Relaxed structures: Fm-3m NbC(100) on Fm-3m HoAs(100)

8 cells of NbC(100) on 5 of HoAs(100), with [010] along [01-3]; the film is strained by +1.8% and +1.8% in the plane and −0.4% along its normal. The learned potential PET-MAD placed the film on the substrate, for up to three pairs of terminations. DFT then relaxed up to 6 Å on each side of the interface, with the rest of the substrate held and the rest of the film rigid, and the same atoms of each slab alone.

The strained slab of Fm-3m NbC(100) alone (48 C and 48 Nb atoms), relaxed in r2SCAN+rVV10:
96
Lattice="4.0753 8.1507 0 -8.1507 4.0753 0 0 0 25.6" pbc="T T F"
C -0.556 1.473 7.205
C -4.632 3.511 7.205
C -1.575 4.53 7.205
C 1.481 5.549 7.205
C -5.651 6.568 7.205
C -2.594 7.586 7.205
C 0.462 8.605 7.205
C -3.613 10.643 7.205
Nb -2.594 2.493 7.368
Nb 0.462 3.511 7.368
Nb -6.67 4.53 7.368
Nb -3.613 5.549 7.368
Nb -0.557 6.568 7.368
Nb 2.5 7.587 7.368
Nb -4.632 8.605 7.368
Nb -1.575 9.624 7.368
C -2.595 2.493 9.43
C 0.462 3.511 9.43
C -6.67 4.53 9.43
C -3.613 5.549 9.43
C -0.557 6.568 9.43
C 2.5 7.587 9.43
C -4.632 8.605 9.43
C -1.576 9.624 9.43
Nb -0.557 1.474 9.485
Nb -4.632 3.511 9.485
Nb -1.575 4.53 9.485
Nb 1.481 5.549 9.485
Nb -5.651 6.568 9.485
Nb -2.594 7.587 9.485
Nb 0.462 8.605 9.485
Nb -3.613 10.643 9.485
Nb -2.595 2.493 11.649
Nb 0.462 3.511 11.649
Nb -6.67 4.53 11.649
Nb -3.614 5.549 11.649
Nb -0.557 6.568 11.649
Nb 2.499 7.587 11.649
Nb -4.633 8.606 11.649
Nb -1.576 9.624 11.649
C -0.557 1.474 11.696
C -4.632 3.511 11.696
C -1.576 4.53 11.696
C 1.481 5.549 11.696
C -5.651 6.568 11.696
C -2.595 7.587 11.696
C 0.462 8.605 11.696
C -3.614 10.643 11.696
Nb -0.557 1.474 13.918
C -2.594 2.492 13.918
Nb -4.632 3.511 13.918
C 0.462 3.511 13.918
C -6.67 4.53 13.918
Nb -1.576 4.53 13.918
C -3.613 5.549 13.918
Nb 1.481 5.549 13.918
Nb -5.651 6.568 13.918
C -0.557 6.568 13.918
Nb -2.594 7.587 13.918
C 2.5 7.587 13.918
C -4.632 8.605 13.918
Nb 0.462 8.605 13.918
C -1.576 9.624 13.918
Nb -3.613 10.643 13.918
Nb -2.593 2.494 16.106
Nb 0.464 3.512 16.106
Nb -6.668 4.531 16.106
Nb -3.611 5.55 16.106
Nb -0.555 6.569 16.106
Nb 2.502 7.588 16.106
Nb -4.63 8.607 16.106
Nb -1.574 9.625 16.106
C -0.554 1.474 16.166
C -4.63 3.511 16.166
C -1.573 4.53 16.166
C 1.483 5.549 16.166
C -5.649 6.568 16.166
C -2.592 7.587 16.166
C 0.465 8.606 16.166
C -3.611 10.643 16.166
Nb -0.553 1.478 18.215
Nb -4.629 3.515 18.215
Nb -1.572 4.534 18.215
Nb 1.484 5.553 18.215
Nb -5.648 6.572 18.215
Nb -2.591 7.591 18.215
Nb 0.466 8.61 18.215
Nb -3.61 10.647 18.215
C -2.59 2.492 18.418
C 0.467 3.511 18.418
C -6.665 4.53 18.418
C -3.609 5.549 18.418
C -0.552 6.568 18.418
C 2.504 7.586 18.418
C -4.627 8.605 18.418
C -1.571 9.624 18.418
